Relaxed structures from a DFT study of a 5-layer stack of MoS2 in AbA BcB AbA BaB CbC stacking; sites lettered from the bottom, anions in capitals

They can include metastable forms, forms that only their symmetry keeps from distorting, and reference structures, such as a clean host or a free molecule. Many lattices were held, and may come from another functional.

A free-standing sheet (5 Mo and 10 S atoms), relaxed in r2SCAN+rVV10:
15
Lattice="2.7463 -1.5856 0 2.7463 1.5856 0 0 0 43" pbc="T T F"
S 0 0 7.509
Mo 1.831 0 9.067
S 0 0 10.626
S 1.831 0 13.726
Mo 3.662 0 15.284
S 1.831 0 16.842
S 0 0 19.934
Mo 1.831 0 21.492
S 0 0 23.051
S 1.831 0 26.161
Mo 0 0 27.72
S 1.831 0 29.278
S 3.662 0 32.378
Mo 1.831 0 33.936
S 3.662 0 35.495

A free-standing sheet (5 Mo and 10 S atoms), relaxed in rev-vdW-DF2:
15
Lattice="2.7394 -1.5816 0 2.7394 1.5816 0 0 0 43" pbc="T T F"
S 0 0 7.595
Mo 1.826 0 9.166
S 0 0 10.739
S 1.826 0 13.757
Mo 3.653 0 15.328
S 1.826 0 16.9
S 0 0 19.918
Mo 1.826 0 21.49
S 0 0 23.063
S 1.826 0 26.104
Mo 0 0 27.677
S 1.826 0 29.248
S 3.653 0 32.266
Mo 1.826 0 33.839
S 3.653 0 35.409

A free-standing sheet (5 Mo and 10 S atoms), relaxed in optB86b-vdW:
15
Lattice="2.7376 -1.5805 0 2.7376 1.5805 0 0 0 43" pbc="T T F"
S 0 0 7.555
Mo 1.825 0 9.127
S 0 0 10.7
S 1.825 0 13.737
Mo 3.65 0 15.309
S 1.825 0 16.881
S 0 0 19.918
Mo 1.825 0 21.491
S 0 0 23.064
S 1.825 0 26.122
Mo 0 0 27.696
S 1.825 0 29.268
S 3.65 0 32.305
Mo 1.825 0 33.878
S 3.65 0 35.449

A free-standing sheet (5 Mo and 10 S atoms), relaxed in LDA:
15
Lattice="2.7023 -1.5602 0 2.7023 1.5602 0 0 0 43" pbc="T T F"
S 0 0 7.908
Mo 1.802 0 9.464
S 0 0 11.023
S 1.802 0 13.915
Mo 3.603 0 15.473
S 1.802 0 17.032
S 0 0 19.929
Mo 1.802 0 21.487
S 0 0 23.046
S 1.802 0 25.974
Mo 0 0 27.533
S 1.802 0 29.091
S 3.603 0 31.984
Mo 1.802 0 33.542
S 3.603 0 35.099
